Relaxed surfaces of Y2ThIr9 (R-3m)

Miller indices refer to the conventional cell with roughly a = 5.3 Å, c = 26.4 Å. A slab's termination, or an adsorbate's site, needn't be the most stable one. Unless it was free, the lattice is the bulk crystal's, which may come from another functional.

A (10-11) slab with CO added as an adsorbate (1 C, 36 Ir, 1 O, 4 Th and 8 Y atoms), relaxed in RPBE with the first 25 atoms held:
50
Lattice="9.3643 0 0 3.0658 10.2682 0 0 0 24.7615" pbc="T T F"
Ir 7.987 3.057 7.017
Ir 9.727 8.502 7.01
Th 0.044 0.023 7.06
Y 5.756 1.11 7.271
Y 7.367 6.174 7.333
Ir 1.033 2.603 8.045
Ir 2.565 7.554 8.229
Ir 2.757 0.618 8.488
Ir 5.147 8.203 8.48
Ir 3.562 3.082 8.566
Ir 4.43 5.728 8.572
Ir 7.713 8.954 8.596
Ir 6.17 3.702 8.806
Ir 8.754 4.384 9.239
Ir 9.471 6.973 9.242
Ir 8.131 1.787 9.295
Ir 1.969 5.086 9.319
Ir 10.297 9.504 9.346
Ir 3.539 10.015 9.738
Y 5.037 1.297 10.491
Y 6.566 6.423 10.523
Ir 5.959 9.397 10.687
Ir 4.224 4.333 10.796
Th 1.57 2.459 11.046
Th 3.029 7.351 11.216
Ir 9.737 5.47 11.466
Ir 8.009 0.411 11.576
Y 7.394 3.369 11.741
Y 8.92 8.527 11.756
Ir 4.14 10.084 12.534
Ir 3.696 0.284 12.911
Ir 4.52 2.826 13.015
Ir 2.631 4.708 12.971
Ir 5.21 5.433 13.041
Ir 5.827 8.013 12.993
Ir 7.794 6.079 13.335
Ir 6.267 0.859 13.722
Ir 9.535 4.059 13.687
Ir 10.364 6.731 13.682
Ir 8.805 1.599 13.788
Ir 11.198 9.182 13.764
Ir 2.043 2.234 14.01
Ir 3.517 7.133 14.15
Y 6.61 3.747 14.957
Y 8.197 8.616 14.985
Ir 4.222 1.304 15.234
Th 4.538 9.664 15.204
Ir 5.989 6.725 15.345
C 6.295 6.519 17.157
O 6.492 6.389 18.318

A (10-11) slab (36 Ir, 4 Th and 8 Y atoms), relaxed in RPBE with the first 25 atoms held:
48
Lattice="9.3643 0 0 3.0658 10.2682 0 0 0 24.7615" pbc="T T F"
Ir 7.987 3.057 7.017
Ir 9.727 8.502 7.01
Th 0.044 0.023 7.06
Y 5.756 1.11 7.271
Y 7.367 6.174 7.333
Ir 1.033 2.603 8.045
Ir 2.565 7.554 8.229
Ir 2.757 0.618 8.488
Ir 5.147 8.203 8.48
Ir 3.562 3.082 8.566
Ir 4.43 5.728 8.572
Ir 7.713 8.954 8.596
Ir 6.17 3.702 8.806
Ir 8.754 4.384 9.239
Ir 9.471 6.973 9.242
Ir 8.131 1.787 9.295
Ir 1.969 5.086 9.319
Ir 10.297 9.504 9.346
Ir 3.539 10.015 9.738
Y 5.037 1.297 10.491
Y 6.566 6.423 10.523
Ir 5.959 9.397 10.687
Ir 4.224 4.333 10.796
Th 1.57 2.459 11.046
Th 3.029 7.351 11.216
Ir 9.736 5.477 11.465
Ir 8.001 0.413 11.574
Y 7.397 3.386 11.738
Y 8.925 8.514 11.769
Ir 4.123 10.062 12.514
Ir 3.661 0.308 12.923
Ir 2.627 4.727 12.947
Ir 4.492 2.839 13.021
Ir 5.21 5.424 13.024
Ir 5.832 8.024 12.967
Ir 7.793 6.107 13.454
Ir 6.253 0.859 13.661
Ir 9.529 4.078 13.689
Ir 10.398 6.73 13.695
Ir 8.823 1.604 13.783
Ir 11.21 9.189 13.77
Ir 2.043 2.262 14.038
Ir 3.561 7.19 14.21
Y 6.598 3.636 14.929
Y 8.204 8.703 14.988
Ir 5.977 6.751 15.245
Th 4.546 9.785 15.192
Ir 4.244 1.324 15.252

A (01-15) slab with O added as an adsorbate (54 Ir, 1 O, 6 Th and 12 Y atoms), relaxed in RPBE with the first 37 atoms held:
73
Lattice="10.7161 0 0 2.679 11.7444 0 0 0 26.0964" pbc="T T F"
Ir 6.672 8.641 6.952
Ir 9.397 8.624 6.977
Th 2.665 11.414 6.959
Ir 4.049 8.688 7.066
Ir 12.023 8.669 7.085
Y 5.421 6.014 7.585
Y 10.646 6.02 7.599
Ir 5.438 10.865 7.656
Ir 10.632 10.858 7.669
Ir 2.584 1.724 8.164
Ir 8.13 1.757 8.189
Ir 8 4.243 8.328
Ir 2.734 4.195 8.353
Ir 2.705 7.062 8.625
Ir 8.012 7.194 8.691
Ir 8.032 9.916 8.783
Y 5.358 2.752 8.988
Y 10.718 2.766 9.103
Ir 2.679 9.624 9.13
Ir 1.341 0.061 9.783
Ir 9.373 0.065 9.784
Ir 3.992 0.181 9.776
Ir 6.719 0.178 9.777
Th 5.451 8.787 9.95
Th 10.617 8.781 9.97
Ir 1.33 5.493 10.238
Ir 9.373 5.513 10.244
Ir 4.032 5.466 10.278
Ir 6.682 5.489 10.266
Y 2.693 2.838 11.099
Y 8.023 2.859 11.085
Ir 2.669 7.51 11.412
Ir 8.039 7.513 11.429
Ir 8.027 10.287 11.478
Ir 2.689 10.308 11.645
Ir 5.358 1.289 11.798
Ir 10.716 1.289 11.798
Ir 10.705 4.027 12.01
Ir 5.369 4.082 12.134
Ir 5.341 6.815 12.169
Ir 10.742 6.815 12.166
Y 5.333 11.469 12.527
Y 10.741 11.485 12.517
Ir 6.712 8.835 13.313
Ir 9.367 8.845 13.304
Ir 4.011 8.82 13.371
Ir 12.075 8.836 13.382
Th 2.736 5.538 13.619
Th 7.981 5.535 13.637
Ir 4.007 2.431 13.784
Ir 6.711 2.426 13.785
Ir 1.339 2.485 13.83
Ir 9.374 2.483 13.825
Ir 10.709 4.621 14.57
Y 8.035 11.584 14.558
Ir 5.364 4.41 14.829
Y 2.678 11.602 14.754
Ir 5.391 7.135 14.902
Ir 10.691 7.221 14.942
Ir 5.459 10.084 15.248
Ir 10.601 10.119 15.23
Ir 2.719 0.854 15.382
Ir 7.997 0.88 15.399
Ir 2.791 3.515 15.884
Ir 7.926 3.515 15.894
Y 2.731 8.263 16.001
Y 8.004 8.318 16.002
Ir 1.367 5.67 16.541
Ir 4.004 5.713 16.631
Ir 9.346 5.66 16.561
Ir 6.717 5.704 16.651
O 10.703 0.654 16.796
Th 10.723 2.728 16.835

A (01-15) slab with O added as an adsorbate (54 Ir, 1 O, 6 Th and 12 Y atoms), relaxed in RPBE with the first 37 atoms held:
73
Lattice="10.7161 0 0 2.679 11.7444 0 0 0 26.0964" pbc="T T F"
Ir 6.672 8.641 6.952
Ir 9.397 8.624 6.977
Th 2.665 11.414 6.959
Ir 4.049 8.688 7.066
Ir 12.023 8.669 7.085
Y 5.421 6.014 7.585
Y 10.646 6.02 7.599
Ir 5.438 10.865 7.656
Ir 10.632 10.858 7.669
Ir 2.584 1.724 8.164
Ir 8.13 1.757 8.189
Ir 8 4.243 8.328
Ir 2.734 4.195 8.353
Ir 2.705 7.062 8.625
Ir 8.012 7.194 8.691
Ir 8.032 9.916 8.783
Y 5.358 2.752 8.988
Y 10.718 2.766 9.103
Ir 2.679 9.624 9.13
Ir 1.341 0.061 9.783
Ir 9.373 0.065 9.784
Ir 3.992 0.181 9.776
Ir 6.719 0.178 9.777
Th 5.451 8.787 9.95
Th 10.617 8.781 9.97
Ir 1.33 5.493 10.238
Ir 9.373 5.513 10.244
Ir 4.032 5.466 10.278
Ir 6.682 5.489 10.266
Y 2.693 2.838 11.099
Y 8.023 2.859 11.085
Ir 2.669 7.51 11.412
Ir 8.039 7.513 11.429
Ir 8.027 10.287 11.478
Ir 2.689 10.308 11.645
Ir 5.358 1.289 11.798
Ir 10.716 1.289 11.798
Ir 10.711 4.023 11.954
Ir 5.367 4.033 12.121
Ir 5.324 6.823 12.168
Ir 10.72 6.815 12.176
Y 5.408 11.456 12.537
Y 10.669 11.481 12.52
Ir 6.705 8.807 13.302
Ir 12.056 8.805 13.315
Ir 4.007 8.841 13.402
Ir 9.347 8.872 13.366
Th 2.777 5.542 13.628
Th 7.941 5.544 13.668
Ir 3.998 2.383 13.82
Ir 6.724 2.39 13.823
Ir 1.343 2.526 13.794
Ir 9.373 2.519 13.806
Ir 10.717 4.697 14.469
Y 2.686 11.533 14.477
Ir 5.357 4.404 14.796
Ir 5.392 7.114 14.903
Y 8.044 11.547 14.881
Ir 10.689 7.254 14.98
Ir 10.834 10.112 15.237
Ir 5.376 10.063 15.28
Ir 2.504 0.856 15.385
Ir 8.154 0.85 15.431
Ir 2.755 3.474 15.926
Ir 7.966 3.435 15.953
Y 2.741 8.321 16
Y 7.985 8.335 16.081
O 7.221 10.294 16.428
Ir 1.38 5.649 16.51
Th 10.726 2.886 16.636
Ir 6.72 5.641 16.644
Ir 9.363 5.602 16.55
Ir 4.011 5.691 16.625

A (01-15) slab with OH added as an adsorbate (1 H, 54 Ir, 1 O, 6 Th and 12 Y atoms), relaxed in RPBE with the first 37 atoms held:
74
Lattice="10.7161 0 0 2.679 11.7444 0 0 0 26.0964" pbc="T T F"
Ir 6.672 8.641 6.952
Ir 9.397 8.624 6.977
Th 2.665 11.414 6.959
Ir 4.049 8.688 7.066
Ir 12.023 8.669 7.085
Y 5.421 6.014 7.585
Y 10.646 6.02 7.599
Ir 5.438 10.865 7.656
Ir 10.632 10.858 7.669
Ir 2.584 1.724 8.164
Ir 8.13 1.757 8.189
Ir 8 4.243 8.328
Ir 2.734 4.195 8.353
Ir 2.705 7.062 8.625
Ir 8.012 7.194 8.691
Ir 8.032 9.916 8.783
Y 5.358 2.752 8.988
Y 10.718 2.766 9.103
Ir 2.679 9.624 9.13
Ir 1.341 0.061 9.783
Ir 9.373 0.065 9.784
Ir 3.992 0.181 9.776
Ir 6.719 0.178 9.777
Th 5.451 8.787 9.95
Th 10.617 8.781 9.97
Ir 1.33 5.493 10.238
Ir 9.373 5.513 10.244
Ir 4.032 5.466 10.278
Ir 6.682 5.489 10.266
Y 2.693 2.838 11.099
Y 8.023 2.859 11.085
Ir 2.669 7.51 11.412
Ir 8.039 7.513 11.429
Ir 8.027 10.287 11.478
Ir 2.689 10.308 11.645
Ir 5.358 1.289 11.798
Ir 10.716 1.289 11.798
Ir 10.704 4.025 11.961
Ir 5.37 4.024 12.118
Ir 5.352 6.808 12.167
Ir 10.715 6.81 12.18
Y 5.411 11.463 12.527
Y 10.665 11.485 12.514
Ir 4.013 8.795 13.316
Ir 12.054 8.816 13.31
Ir 6.712 8.84 13.359
Ir 9.345 8.871 13.366
Th 2.773 5.543 13.631
Th 7.942 5.545 13.66
Ir 4.006 2.373 13.836
Ir 6.717 2.382 13.836
Ir 1.352 2.525 13.795
Ir 9.371 2.522 13.801
Ir 10.716 4.693 14.479
Y 2.685 11.534 14.466
Ir 5.351 4.411 14.792
Ir 5.384 7.137 14.913
Y 8.044 11.549 14.87
Ir 10.68 7.256 14.972
Ir 5.19 10.066 15.24
Ir 10.872 10.114 15.222
Ir 2.55 0.828 15.405
Ir 8.165 0.855 15.428
Ir 2.757 3.471 15.929
Ir 7.977 3.449 15.951
Y 2.725 8.315 16.012
Y 7.994 8.323 16.065
Ir 9.351 5.626 16.543
Ir 1.368 5.652 16.52
Th 10.74 2.876 16.632
Ir 4.001 5.694 16.623
Ir 6.717 5.657 16.635
O 7.921 10.41 16.875
H 7.246 10.741 17.491

A (01-15) slab with OH added as an adsorbate (1 H, 54 Ir, 1 O, 6 Th and 12 Y atoms), relaxed in RPBE with the first 37 atoms held:
74
Lattice="10.7161 0 0 2.679 11.7444 0 0 0 26.0964" pbc="T T F"
Ir 6.672 8.641 6.952
Ir 9.397 8.624 6.977
Th 2.665 11.414 6.959
Ir 4.049 8.688 7.066
Ir 12.023 8.669 7.085
Y 5.421 6.014 7.585
Y 10.646 6.02 7.599
Ir 5.438 10.865 7.656
Ir 10.632 10.858 7.669
Ir 2.584 1.724 8.164
Ir 8.13 1.757 8.189
Ir 8 4.243 8.328
Ir 2.734 4.195 8.353
Ir 2.705 7.062 8.625
Ir 8.012 7.194 8.691
Ir 8.032 9.916 8.783
Y 5.358 2.752 8.988
Y 10.718 2.766 9.103
Ir 2.679 9.624 9.13
Ir 1.341 0.061 9.783
Ir 9.373 0.065 9.784
Ir 3.992 0.181 9.776
Ir 6.719 0.178 9.777
Th 5.451 8.787 9.95
Th 10.617 8.781 9.97
Ir 1.33 5.493 10.238
Ir 9.373 5.513 10.244
Ir 4.032 5.466 10.278
Ir 6.682 5.489 10.266
Y 2.693 2.838 11.099
Y 8.023 2.859 11.085
Ir 2.669 7.51 11.412
Ir 8.039 7.513 11.429
Ir 8.027 10.287 11.478
Ir 2.689 10.308 11.645
Ir 5.358 1.289 11.798
Ir 10.716 1.289 11.798
Ir 10.707 4.012 11.985
Ir 5.363 4.065 12.112
Ir 5.336 6.814 12.168
Ir 10.748 6.815 12.172
Y 5.339 11.466 12.519
Y 10.736 11.483 12.507
Ir 6.711 8.828 13.311
Ir 9.363 8.845 13.308
Ir 4.011 8.821 13.371
Ir 12.069 8.839 13.375
Th 2.749 5.533 13.622
Th 7.964 5.529 13.639
Ir 3.996 2.432 13.787
Ir 6.709 2.432 13.781
Ir 1.334 2.484 13.849
Ir 9.372 2.482 13.832
Ir 10.706 4.658 14.52
Y 8.037 11.567 14.549
Y 2.682 11.584 14.697
Ir 5.363 4.427 14.799
Ir 5.39 7.137 14.908
Ir 10.684 7.235 14.95
Ir 10.639 10.117 15.24
Ir 5.452 10.075 15.257
Ir 2.711 0.832 15.387
Ir 7.986 0.864 15.384
Ir 2.781 3.47 15.923
Ir 7.948 3.469 15.923
Y 2.738 8.264 15.998
Y 7.995 8.314 16.004
Ir 1.375 5.664 16.521
Ir 9.351 5.648 16.553
Ir 4.008 5.692 16.626
Ir 6.726 5.679 16.637
Th 10.745 2.847 16.744
O 10.599 0.514 17.008
H 9.757 0.111 17.31

A (01-15) slab with OH added as an adsorbate (1 H, 54 Ir, 1 O, 6 Th and 12 Y atoms), relaxed in RPBE with the first 37 atoms held:
74
Lattice="10.7161 0 0 2.679 11.7444 0 0 0 26.0964" pbc="T T F"
Ir 6.672 8.641 6.952
Ir 9.397 8.624 6.977
Th 2.665 11.414 6.959
Ir 4.049 8.688 7.066
Ir 12.023 8.669 7.085
Y 5.421 6.014 7.585
Y 10.646 6.02 7.599
Ir 5.438 10.865 7.656
Ir 10.632 10.858 7.669
Ir 2.584 1.724 8.164
Ir 8.13 1.757 8.189
Ir 8 4.243 8.328
Ir 2.734 4.195 8.353
Ir 2.705 7.062 8.625
Ir 8.012 7.194 8.691
Ir 8.032 9.916 8.783
Y 5.358 2.752 8.988
Y 10.718 2.766 9.103
Ir 2.679 9.624 9.13
Ir 1.341 0.061 9.783
Ir 9.373 0.065 9.784
Ir 3.992 0.181 9.776
Ir 6.719 0.178 9.777
Th 5.451 8.787 9.95
Th 10.617 8.781 9.97
Ir 1.33 5.493 10.238
Ir 9.373 5.513 10.244
Ir 4.032 5.466 10.278
Ir 6.682 5.489 10.266
Y 2.693 2.838 11.099
Y 8.023 2.859 11.085
Ir 2.669 7.51 11.412
Ir 8.039 7.513 11.429
Ir 8.027 10.287 11.478
Ir 2.689 10.308 11.645
Ir 5.358 1.289 11.798
Ir 10.716 1.289 11.798
Ir 10.706 4.034 11.986
Ir 5.368 4.045 12.125
Ir 5.353 6.81 12.169
Ir 10.727 6.817 12.171
Y 5.371 11.463 12.51
Y 10.703 11.48 12.5
Ir 6.714 8.834 13.328
Ir 9.358 8.85 13.329
Ir 4.018 8.81 13.354
Ir 12.066 8.825 13.365
Th 2.744 5.549 13.628
Th 7.975 5.538 13.644
Ir 3.998 2.404 13.812
Ir 6.723 2.402 13.81
Ir 1.338 2.514 13.816
Ir 9.378 2.514 13.813
Ir 10.713 4.646 14.538
Y 2.678 11.569 14.494
Y 8.038 11.577 14.603
Ir 5.362 4.405 14.822
Ir 5.387 7.132 14.901
Ir 10.685 7.239 14.961
Ir 10.674 10.133 15.24
Ir 5.389 10.092 15.259
Ir 2.597 0.838 15.403
Ir 8.123 0.867 15.425
Ir 2.775 3.502 15.889
Ir 7.943 3.493 15.902
Y 2.739 8.313 15.998
Y 7.98 8.311 16.008
Ir 1.366 5.661 16.529
Ir 9.347 5.642 16.55
Ir 3.993 5.714 16.618
Ir 6.723 5.693 16.644
Th 10.73 2.809 16.92
O 10.724 2.312 18.989
H 10.714 2.198 19.949

A (01-15) slab (54 Ir, 6 Th and 12 Y atoms), relaxed in RPBE with the first 37 atoms held:
72
Lattice="10.7161 0 0 2.679 11.7444 0 0 0 26.0964" pbc="T T F"
Ir 6.672 8.641 6.952
Ir 9.397 8.624 6.977
Th 2.665 11.414 6.959
Ir 4.049 8.688 7.066
Ir 12.023 8.669 7.085
Y 5.421 6.014 7.585
Y 10.646 6.02 7.599
Ir 5.438 10.865 7.656
Ir 10.632 10.858 7.669
Ir 2.584 1.724 8.164
Ir 8.13 1.757 8.189
Ir 8 4.243 8.328
Ir 2.734 4.195 8.353
Ir 2.705 7.062 8.625
Ir 8.012 7.194 8.691
Ir 8.032 9.916 8.783
Y 5.358 2.752 8.988
Y 10.718 2.766 9.103
Ir 2.679 9.624 9.13
Ir 1.341 0.061 9.783
Ir 9.373 0.065 9.784
Ir 3.992 0.181 9.776
Ir 6.719 0.178 9.777
Th 5.451 8.787 9.95
Th 10.617 8.781 9.97
Ir 1.33 5.493 10.238
Ir 9.373 5.513 10.244
Ir 4.032 5.466 10.278
Ir 6.682 5.489 10.266
Y 2.693 2.838 11.099
Y 8.023 2.859 11.085
Ir 2.669 7.51 11.412
Ir 8.039 7.513 11.429
Ir 8.027 10.287 11.478
Ir 2.689 10.308 11.645
Ir 5.358 1.289 11.798
Ir 10.716 1.289 11.798
Ir 10.706 4.017 11.955
Ir 5.369 4.03 12.111
Ir 5.357 6.812 12.165
Ir 10.726 6.813 12.181
Y 5.371 11.463 12.511
Y 10.703 11.483 12.498
Ir 6.713 8.834 13.328
Ir 9.357 8.856 13.327
Ir 4.018 8.807 13.355
Ir 12.065 8.826 13.359
Th 2.776 5.539 13.629
Th 7.949 5.532 13.645
Ir 3.999 2.404 13.827
Ir 6.724 2.398 13.822
Ir 1.342 2.511 13.814
Ir 9.376 2.514 13.814
Ir 10.716 4.697 14.472
Y 2.677 11.554 14.496
Y 8.038 11.571 14.605
Ir 5.366 4.422 14.792
Ir 5.389 7.134 14.908
Ir 10.687 7.259 14.972
Ir 10.675 10.126 15.243
Ir 5.394 10.083 15.266
Ir 2.59 0.822 15.409
Ir 8.129 0.853 15.434
Ir 2.746 3.455 15.938
Ir 7.963 3.451 15.947
Y 2.752 8.304 15.999
Y 7.972 8.308 16.011
Ir 9.343 5.637 16.534
Ir 1.369 5.656 16.515
Th 10.724 2.901 16.644
Ir 3.996 5.692 16.611
Ir 6.72 5.675 16.641

A (01-12) slab with O added as an adsorbate (36 Ir, 1 O, 4 Th and 8 Y atoms), relaxed in RPBE with the first 24 atoms held:
49
Lattice="-10.7161 0 0 -5.3581 -9.3643 0 0 0 22.9313" pbc="T T F"
Ir -10.716 -1.106 6.634
Ir -5.358 -1.106 6.634
Ir -14.67 -8.147 6.716
Ir -12.12 -8.147 6.716
Ir -9.312 -8.147 6.716
Ir -6.762 -8.147 6.716
Y -13.395 -5.175 6.8
Y -8.037 -5.175 6.8
Ir -10.716 -3.51 7.34
Ir -5.358 -3.51 7.34
Ir -10.716 -6.229 7.888
Ir -5.358 -6.229 7.888
Th -8.037 -1.449 7.932
Th -2.679 -1.449 7.932
Ir -10.716 -8.999 8.79
Ir -5.358 -8.999 8.79
Y -13.395 -7.422 9.294
Y -8.037 -7.422 9.294
Ir -12.054 -4.453 9.422
Ir -9.379 -4.453 9.422
Ir -6.696 -4.453 9.422
Ir -4.021 -4.453 9.422
Ir -10.716 -2.153 9.797
Ir -5.358 -2.153 9.797
Ir -8.059 -2.455 10.631
Ir -2.665 -2.453 10.627
Ir -6.736 -0.129 10.941
Ir -9.402 -0.161 11.047
Ir -1.389 -0.132 10.965
Ir -4.079 -0.18 11.057
Y -5.356 -6.553 11.153
Y -10.717 -6.507 11.161
Ir -8.025 -4.97 11.644
Ir -13.384 -4.948 11.642
Ir -8.019 -7.716 12.505
Th -5.339 -3.119 12.502
Ir -13.401 -7.779 12.574
Th -10.733 -3.018 12.691
Ir -7.912 -1.11 13.068
Ir -2.726 -1.098 13.072
Y -10.696 -8.812 13.626
Y -5.402 -8.864 13.704
Ir -11.989 -5.841 13.72
Ir -9.432 -5.821 13.721
Ir -6.614 -5.834 13.725
Ir -4.073 -5.842 13.705
Ir -2.803 -3.561 13.845
Ir -7.957 -3.515 13.804
O -11.299 -1.505 14.165

A (01-12) slab with O added as an adsorbate (36 Ir, 1 O, 4 Th and 8 Y atoms), relaxed in RPBE with the first 24 atoms held:
49
Lattice="-10.7161 0 0 -5.3581 -9.3643 0 0 0 22.9313" pbc="T T F"
Ir -10.716 -1.106 6.634
Ir -5.358 -1.106 6.634
Ir -14.67 -8.147 6.716
Ir -12.12 -8.147 6.716
Ir -9.312 -8.147 6.716
Ir -6.762 -8.147 6.716
Y -13.395 -5.175 6.8
Y -8.037 -5.175 6.8
Ir -10.716 -3.51 7.34
Ir -5.358 -3.51 7.34
Ir -10.716 -6.229 7.888
Ir -5.358 -6.229 7.888
Th -8.037 -1.449 7.932
Th -2.679 -1.449 7.932
Ir -10.716 -8.999 8.79
Ir -5.358 -8.999 8.79
Y -13.395 -7.422 9.294
Y -8.037 -7.422 9.294
Ir -12.054 -4.453 9.422
Ir -9.379 -4.453 9.422
Ir -6.696 -4.453 9.422
Ir -4.021 -4.453 9.422
Ir -10.716 -2.153 9.797
Ir -5.358 -2.153 9.797
Ir -8.013 -2.458 10.633
Ir -2.703 -2.458 10.632
Ir -6.707 -0.154 11.022
Ir -4.002 -0.151 11.015
Ir -1.329 -0.152 10.976
Ir -9.376 -0.147 10.966
Y -10.716 -6.558 11.16
Y -5.358 -6.498 11.167
Ir -13.396 -4.96 11.642
Ir -8.038 -4.962 11.643
Ir -8.046 -7.752 12.546
Th -10.719 -3.13 12.495
Ir -13.39 -7.758 12.553
Th -5.358 -2.992 12.73
Ir -8.176 -1.098 13.068
Ir -2.545 -1.094 13.068
Y -5.361 -8.812 13.624
Y -10.712 -8.87 13.723
Ir -11.99 -5.843 13.718
Ir -9.446 -5.843 13.72
Ir -6.64 -5.827 13.723
Ir -4.077 -5.828 13.723
Ir -8.158 -3.52 13.813
Ir -2.555 -3.523 13.816
O -5.306 -1.525 14.278

A (01-12) slab with OH added as an adsorbate (1 H, 36 Ir, 1 O, 4 Th and 8 Y atoms), relaxed in RPBE with the first 24 atoms held:
50
Lattice="-10.7161 0 0 -5.3581 -9.3643 0 0 0 22.9313" pbc="T T F"
Ir -10.716 -1.106 6.634
Ir -5.358 -1.106 6.634
Ir -14.67 -8.147 6.716
Ir -12.12 -8.147 6.716
Ir -9.312 -8.147 6.716
Ir -6.762 -8.147 6.716
Y -13.395 -5.175 6.8
Y -8.037 -5.175 6.8
Ir -10.716 -3.51 7.34
Ir -5.358 -3.51 7.34
Ir -10.716 -6.229 7.888
Ir -5.358 -6.229 7.888
Th -8.037 -1.449 7.932
Th -2.679 -1.449 7.932
Ir -10.716 -8.999 8.79
Ir -5.358 -8.999 8.79
Y -13.395 -7.422 9.294
Y -8.037 -7.422 9.294
Ir -12.054 -4.453 9.422
Ir -9.379 -4.453 9.422
Ir -6.696 -4.453 9.422
Ir -4.021 -4.453 9.422
Ir -10.716 -2.153 9.797
Ir -5.358 -2.153 9.797
Ir -8.011 -2.46 10.64
Ir -2.701 -2.458 10.637
Ir -6.697 -0.161 11.04
Ir -4.007 -0.157 11.033
Ir -9.366 -0.148 10.959
Ir -1.333 -0.146 10.969
Y -10.719 -6.55 11.146
Y -5.36 -6.515 11.156
Ir -13.406 -4.971 11.639
Ir -8.036 -4.972 11.639
Ir -13.406 -7.741 12.539
Ir -8.039 -7.748 12.546
Th -10.715 -3.144 12.489
Th -5.365 -3.038 12.657
Ir -8.178 -1.094 13.069
Ir -2.534 -1.09 13.072
Y -5.362 -8.805 13.627
Y -10.736 -8.818 13.679
Ir -11.999 -5.841 13.72
Ir -9.448 -5.847 13.717
Ir -6.641 -5.81 13.72
Ir -4.086 -5.801 13.72
Ir -8.123 -3.509 13.793
Ir -2.582 -3.506 13.798
O -5.282 -1.501 14.562
H -4.5 -1.776 15.083

A (10-11) slab with O added as an adsorbate (36 Ir, 1 O, 4 Th and 8 Y atoms), relaxed in RPBE with the first 25 atoms held:
49
Lattice="9.3643 0 0 3.0658 10.2682 0 0 0 24.7615" pbc="T T F"
Ir 7.987 3.057 7.017
Ir 9.727 8.502 7.01
Th 0.044 0.023 7.06
Y 5.756 1.11 7.271
Y 7.367 6.174 7.333
Ir 1.033 2.603 8.045
Ir 2.565 7.554 8.229
Ir 2.757 0.618 8.488
Ir 5.147 8.203 8.48
Ir 3.562 3.082 8.566
Ir 4.43 5.728 8.572
Ir 7.713 8.954 8.596
Ir 6.17 3.702 8.806
Ir 8.754 4.384 9.239
Ir 9.471 6.973 9.242
Ir 8.131 1.787 9.295
Ir 1.969 5.086 9.319
Ir 10.297 9.504 9.346
Ir 3.539 10.015 9.738
Y 5.037 1.297 10.491
Y 6.566 6.423 10.523
Ir 5.959 9.397 10.687
Ir 4.224 4.333 10.796
Th 1.57 2.459 11.046
Th 3.029 7.351 11.216
Ir 9.752 5.469 11.462
Ir 8.056 0.411 11.577
Y 7.399 3.383 11.753
Y 8.94 8.524 11.807
Ir 4.181 10.11 12.627
Ir 3.737 0.267 12.939
Ir 5.836 8.008 12.934
Ir 4.511 2.827 12.976
Ir 2.641 4.717 12.953
Ir 5.2 5.395 13.092
Ir 7.806 6.089 13.421
Ir 6.286 0.895 13.713
Ir 9.549 4.088 13.697
Ir 10.401 6.739 13.68
Ir 8.818 1.62 13.78
Ir 11.218 9.206 13.77
Ir 2.029 2.231 13.983
Ir 3.55 7.198 14.163
Y 6.59 3.688 14.97
Y 8.147 8.74 15.082
Ir 4.271 1.486 15.212
Ir 6.002 6.729 15.195
Th 4.69 9.685 15.379
O 6.33 8.616 16.375

A (10-11) slab with O added as an adsorbate (36 Ir, 1 O, 4 Th and 8 Y atoms), relaxed in RPBE with the first 25 atoms held:
49
Lattice="9.3643 0 0 3.0658 10.2682 0 0 0 24.7615" pbc="T T F"
Ir 7.987 3.057 7.017
Ir 9.727 8.502 7.01
Th 0.044 0.023 7.06
Y 5.756 1.11 7.271
Y 7.367 6.174 7.333
Ir 1.033 2.603 8.045
Ir 2.565 7.554 8.229
Ir 2.757 0.618 8.488
Ir 5.147 8.203 8.48
Ir 3.562 3.082 8.566
Ir 4.43 5.728 8.572
Ir 7.713 8.954 8.596
Ir 6.17 3.702 8.806
Ir 8.754 4.384 9.239
Ir 9.471 6.973 9.242
Ir 8.131 1.787 9.295
Ir 1.969 5.086 9.319
Ir 10.297 9.504 9.346
Ir 3.539 10.015 9.738
Y 5.037 1.297 10.491
Y 6.566 6.423 10.523
Ir 5.959 9.397 10.687
Ir 4.224 4.333 10.796
Th 1.57 2.459 11.046
Th 3.029 7.351 11.216
Ir 9.753 5.469 11.46
Ir 8.052 0.402 11.574
Y 7.4 3.379 11.751
Y 8.94 8.508 11.821
Ir 4.176 10.08 12.612
Ir 3.735 0.283 12.885
Ir 2.649 4.712 12.976
Ir 5.239 5.407 12.98
Ir 5.851 8.023 13.001
Ir 4.525 2.85 13.08
Ir 7.805 6.076 13.49
Ir 6.286 0.826 13.66
Ir 9.539 4.062 13.68
Ir 10.399 6.704 13.701
Ir 8.822 1.596 13.78
Ir 11.218 9.17 13.755
Ir 2.032 2.229 13.957
Ir 3.564 7.14 14.17
Y 6.568 3.573 14.972
Y 8.085 8.72 15.105
Ir 4.279 1.325 15.198
Ir 5.918 6.578 15.221
Th 4.646 9.748 15.368
O 6.585 9.792 16.368

A (10-11) slab with OH added as an adsorbate (1 H, 36 Ir, 1 O, 4 Th and 8 Y atoms), relaxed in RPBE with the first 25 atoms held:
50
Lattice="9.3643 0 0 3.0658 10.2682 0 0 0 24.7615" pbc="T T F"
Ir 7.987 3.057 7.017
Ir 9.727 8.502 7.01
Th 0.044 0.023 7.06
Y 5.756 1.11 7.271
Y 7.367 6.174 7.333
Ir 1.033 2.603 8.045
Ir 2.565 7.554 8.229
Ir 2.757 0.618 8.488
Ir 5.147 8.203 8.48
Ir 3.562 3.082 8.566
Ir 4.43 5.728 8.572
Ir 7.713 8.954 8.596
Ir 6.17 3.702 8.806
Ir 8.754 4.384 9.239
Ir 9.471 6.973 9.242
Ir 8.131 1.787 9.295
Ir 1.969 5.086 9.319
Ir 10.297 9.504 9.346
Ir 3.539 10.015 9.738
Y 5.037 1.297 10.491
Y 6.566 6.423 10.523
Ir 5.959 9.397 10.687
Ir 4.224 4.333 10.796
Th 1.57 2.459 11.046
Th 3.029 7.351 11.216
Ir 9.739 5.478 11.464
Ir 8.017 0.411 11.573
Y 7.396 3.382 11.745
Y 8.925 8.515 11.792
Ir 4.13 10.053 12.536
Ir 2.623 4.735 12.932
Ir 3.675 0.301 12.958
Ir 4.492 2.853 12.987
Ir 5.201 5.427 13.005
Ir 5.848 8.027 13.009
Ir 7.796 6.083 13.449
Ir 6.272 0.866 13.648
Ir 9.538 4.067 13.682
Ir 10.383 6.729 13.697
Ir 8.846 1.591 13.788
Ir 11.19 9.188 13.768
Ir 2.053 2.254 14.043
Ir 3.55 7.181 14.2
Y 6.592 3.617 14.962
Y 8.092 8.735 15.031
Ir 4.324 1.522 15.207
Ir 5.921 6.565 15.217
Th 4.565 9.765 15.251
O 6.527 9.226 16.686
H 6.773 9.798 17.435
